Relaxed structures: I4/mmm WSi2(001) on Pnma Co2Si(001)

10 cells of WSi2(001) on 6 of Co2Si(001), with [120] along [010]; the film is strained by +2.2% and +0.5% in the plane and −0.3% along its normal. The learned potential PET-MAD placed the film on the substrate, for up to three pairs of terminations. DFT then relaxed up to 6 Å on each side of the interface, with the rest of the substrate held and the rest of the film rigid, and the same atoms of each slab alone.

The interface (96 Co, 108 Si and 30 W atoms), relaxed in r2SCAN+rVV10:
234
Lattice="7.3186 0 0 0 14.3931 0 0 0 38.4" pbc="T T F"
Co 0.914 1.403 7.006
Co 4.573 1.403 7.006
Co 0.914 6.2 7.006
Co 4.573 6.2 7.006
Co 0.914 10.998 7.006
Co 4.573 10.998 7.006
Si 0.912 3.732 7.158
Si 4.571 3.732 7.158
Si 0.912 8.529 7.158
Si 4.571 8.529 7.158
Si 0.912 13.327 7.158
Si 4.571 13.327 7.158
Co 2.743 0.183 7.921
Co 6.402 0.183 7.921
Co 2.743 4.981 7.921
Co 6.402 4.981 7.921
Co 2.743 9.779 7.921
Co 6.402 9.779 7.921
Co 2.741 2.614 8.276
Co 6.401 2.614 8.276
Co 2.741 7.412 8.276
Co 6.401 7.412 8.276
Co 2.741 12.209 8.276
Co 6.401 12.209 8.276
Si 0.913 1.503 9.19
Si 4.573 1.503 9.19
Si 0.913 6.301 9.19
Si 4.573 6.301 9.19
Si 0.913 11.098 9.19
Si 4.573 11.098 9.19
Co 0.914 3.973 9.452
Co 4.573 3.973 9.452
Co 0.914 8.771 9.452
Co 4.573 8.771 9.452
Co 0.914 13.568 9.452
Co 4.573 13.568 9.452
Co 2.743 0.811 10.293
Co 6.402 0.811 10.293
Co 2.743 5.609 10.293
Co 6.402 5.609 10.293
Co 2.743 10.407 10.293
Co 6.402 10.407 10.293
Si 2.745 3.324 10.575
Si 6.404 3.324 10.575
Si 2.745 8.122 10.575
Si 6.404 8.122 10.575
Si 2.745 12.92 10.575
Si 6.404 12.92 10.575
Co 0.915 2.221 11.392
Co 4.574 2.221 11.392
Co 0.915 7.018 11.392
Co 4.574 7.018 11.392
Co 0.915 11.816 11.392
Co 4.574 11.816 11.392
Co 0.914 4.617 11.824
Co 4.574 4.617 11.824
Co 0.914 9.415 11.824
Co 4.574 9.415 11.824
Co 0.914 14.213 11.824
Co 4.574 14.213 11.824
Si 2.744 0.953 12.59
Si 6.404 0.953 12.59
Si 2.744 5.751 12.59
Si 6.404 5.751 12.59
Si 2.744 10.549 12.59
Si 6.404 10.549 12.59
Co 2.744 3.225 12.876
Co 6.404 3.225 12.876
Co 2.744 8.023 12.876
Co 6.404 8.023 12.876
Co 2.744 12.82 12.876
Co 6.404 12.82 12.876
Co 0.915 1.573 13.781
Co 4.574 1.573 13.781
Co 0.915 6.37 13.781
Co 4.574 6.37 13.781
Co 0.915 11.168 13.781
Co 4.574 11.168 13.781
Si 0.915 3.844 14.067
Si 4.574 3.844 14.067
Si 0.915 8.642 14.067
Si 4.574 8.642 14.067
Si 0.915 13.44 14.067
Si 4.574 13.44 14.067
Co 2.745 0.197 14.842
Co 6.403 0.198 14.844
Co 2.749 4.99 14.83
Co 6.407 5.003 14.866
Co 2.745 9.787 14.853
Co 6.405 9.784 14.853
Co 2.754 2.603 15.307
Co 6.414 2.609 15.286
Co 2.752 7.397 15.29
Co 6.414 7.401 15.307
Co 2.752 12.188 15.288
Co 6.393 12.189 15.294
Si 0.897 11.002 16.035
Si 0.933 1.47 16.081
Si 4.579 1.463 16.077
Si 0.916 6.261 16.067
Si 4.607 6.251 16.078
Si 4.577 11.041 16.091
Co 0.922 13.561 16.326
Co 0.933 3.982 16.39
Co 4.59 3.974 16.377
Co 0.921 8.749 16.421
Co 4.574 8.755 16.37
Co 4.568 13.569 16.371
Co 2.753 0.807 17.228
Co 6.424 0.876 17.203
Co 2.756 5.635 17.157
Co 6.381 10.376 17.244
Co 2.733 10.467 17.242
Co 6.452 5.644 17.29
Si 6.422 3.342 17.57
Si 2.762 3.386 17.635
Si 6.414 8.142 17.646
Si 2.752 8.163 17.619
Si 2.74 12.905 17.583
Si 6.4 13.014 17.561
Co 0.84 11.788 18.237
Co 4.589 6.977 18.345
Co 0.947 2.213 18.372
Co 4.554 2.173 18.37
Co 0.962 7.004 18.436
Co 4.644 11.829 18.43
Co 0.969 14.213 18.681
Co 4.744 4.593 18.827
Co 4.481 9.41 18.755
Co 4.504 14.229 18.774
Co 0.812 4.606 18.98
Co 0.969 9.454 19.018
Si 2.827 5.566 19.293
Si 6.38 0.952 19.431
Si 2.702 1.043 19.482
Si 6.375 10.556 19.506
Si 2.89 10.716 19.457
Si 6.397 6.055 19.571
Co 6.347 3.075 19.863
Co 2.864 3.187 20.011
Co 2.909 7.754 20.011
Co 6.501 13.078 19.976
Co 5.996 8.209 20.12
Co 1.613 12.234 20.339
Si 3.695 13.042 20.44
Si 0.698 7.741 20.663
Si 0.947 14.315 20.848
Si 0.927 3.324 21.047
Si 4.48 2.027 21.057
Si 5.222 4.616 21.129
Si 4.199 9.228 21.127
Si 1.097 10.299 21.252
Si 2.559 6.175 21.513
Si 5.569 11.852 21.451
W 4.818 6.968 22.44
W 2.013 1.365 22.489
W 0.405 5.498 22.53
W 6.296 9.784 22.524
W 3.33 11.268 22.455
W 4.888 14.185 22.468
W 6.33 2.702 22.582
W 3.339 4.096 22.604
W 1.97 8.398 22.633
W 0.427 12.663 22.592
Si 7.099 0.527 23.679
Si 7.043 7.647 23.733
Si 2.686 13.524 23.652
Si 4.168 1.927 23.766
Si 1.155 3.396 23.777
Si 5.529 4.8 23.776
Si 4.117 9.132 23.779
Si 1.152 10.534 23.819
Si 5.559 11.989 23.839
Si 2.625 6.207 23.882
Si 1.922 1.21 25.09
Si 6.316 2.648 25.116
Si 3.388 4.071 25.131
Si 0.429 5.527 25.106
Si 4.858 6.971 25.092
Si 1.902 8.407 25.147
Si 6.314 9.827 25.114
Si 3.363 11.307 25.096
Si 0.477 12.755 25.123
Si 4.849 14.178 25.081
W 7.042 0.495 26.399
W 4.114 1.934 26.399
W 1.187 3.373 26.399
W 5.578 4.813 26.399
W 2.651 6.252 26.399
W 7.042 7.691 26.399
W 4.114 9.131 26.399
W 1.187 10.57 26.399
W 5.578 12.009 26.399
W 2.651 13.449 26.399
Si 1.92 1.214 27.677
Si 6.311 2.653 27.677
Si 3.384 4.092 27.677
Si 0.456 5.532 27.677
Si 4.848 6.971 27.677
Si 1.92 8.41 27.677
Si 6.311 9.849 27.677
Si 3.384 11.289 27.677
Si 0.456 12.728 27.677
Si 4.848 14.167 27.677
Si 7.044 0.493 28.974
Si 4.116 1.932 28.974
Si 1.189 3.371 28.974
Si 5.58 4.81 28.974
Si 2.653 6.25 28.974
Si 7.044 7.689 28.974
Si 4.116 9.128 28.974
Si 1.189 10.568 28.974
Si 5.58 12.007 28.974
Si 2.653 13.446 28.974
W 1.92 1.213 30.23
W 6.311 2.652 30.23
W 3.384 4.091 30.23
W 0.456 5.531 30.23
W 4.847 6.97 30.23
W 1.92 8.409 30.23
W 6.311 9.849 30.23
W 3.384 11.288 30.23
W 0.456 12.727 30.23
W 4.847 14.167 30.23
Si 7.047 0.494 31.473
Si 4.119 1.933 31.473
Si 1.192 3.373 31.473
Si 5.583 4.812 31.473
Si 2.655 6.251 31.473
Si 7.047 7.691 31.473
Si 4.119 9.13 31.473
Si 1.192 10.569 31.473
Si 5.583 12.008 31.473
Si 2.655 13.448 31.473

The strained slab of I4/mmm WSi2(001) alone (60 Si and 30 W atoms), relaxed in r2SCAN+rVV10:
90
Lattice="7.3186 0 0 0 14.3931 0 0 0 24" pbc="T T F"
Si 7.076 0.498 6.938
Si 4.149 1.938 6.938
Si 1.221 3.377 6.938
Si 5.612 4.816 6.938
Si 2.685 6.256 6.938
Si 7.076 7.695 6.938
Si 4.149 9.134 6.938
Si 1.221 10.573 6.938
Si 5.612 12.013 6.938
Si 2.685 13.452 6.938
W 1.953 1.218 8.142
W 6.344 2.657 8.142
W 3.417 4.097 8.142
W 0.489 5.536 8.142
W 4.88 6.975 8.142
W 1.953 8.415 8.142
W 6.344 9.854 8.142
W 3.417 11.293 8.142
W 0.489 12.732 8.142
W 4.88 14.172 8.142
Si 7.076 0.498 9.418
Si 4.149 1.938 9.418
Si 1.221 3.377 9.418
Si 5.612 4.816 9.418
Si 2.685 6.255 9.418
Si 7.076 7.695 9.418
Si 4.149 9.134 9.418
Si 1.221 10.573 9.418
Si 5.612 12.013 9.418
Si 2.685 13.452 9.418
Si 1.954 1.217 10.709
Si 6.345 2.656 10.709
Si 3.418 4.095 10.709
Si 0.49 5.535 10.709
Si 4.881 6.974 10.709
Si 1.954 8.413 10.709
Si 6.345 9.853 10.709
Si 3.418 11.292 10.709
Si 0.49 12.731 10.709
Si 4.881 14.171 10.709
W 7.077 0.497 12.001
W 4.15 1.936 12.001
W 1.222 3.376 12.001
W 5.613 4.815 12.001
W 2.686 6.254 12.001
W 7.077 7.694 12.001
W 4.15 9.133 12.001
W 1.222 10.572 12.001
W 5.613 12.011 12.001
W 2.686 13.451 12.001
Si 1.955 1.216 13.278
Si 6.346 2.655 13.278
Si 3.419 4.094 13.278
Si 0.492 5.534 13.278
Si 4.883 6.973 13.278
Si 1.955 8.412 13.278
Si 6.346 9.852 13.278
Si 3.419 11.291 13.278
Si 0.492 12.73 13.278
Si 4.883 14.169 13.278
Si 7.079 0.495 14.575
Si 4.152 1.934 14.575
Si 1.224 3.373 14.575
Si 5.615 4.813 14.575
Si 2.688 6.252 14.575
Si 7.079 7.691 14.575
Si 4.152 9.131 14.575
Si 1.224 10.57 14.575
Si 5.615 12.009 14.575
Si 2.688 13.448 14.575
W 1.955 1.215 15.831
W 6.346 2.654 15.831
W 3.419 4.094 15.831
W 0.492 5.533 15.831
W 4.883 6.972 15.831
W 1.955 8.412 15.831
W 6.346 9.851 15.831
W 3.419 11.29 15.831
W 0.492 12.729 15.831
W 4.883 14.169 15.831
Si 7.082 0.496 17.074
Si 4.155 1.935 17.074
Si 1.227 3.375 17.074
Si 5.618 4.814 17.074
Si 2.691 6.253 17.074
Si 7.082 7.693 17.074
Si 4.155 9.132 17.074
Si 1.227 10.571 17.074
Si 5.618 12.011 17.074
Si 2.691 13.45 17.074
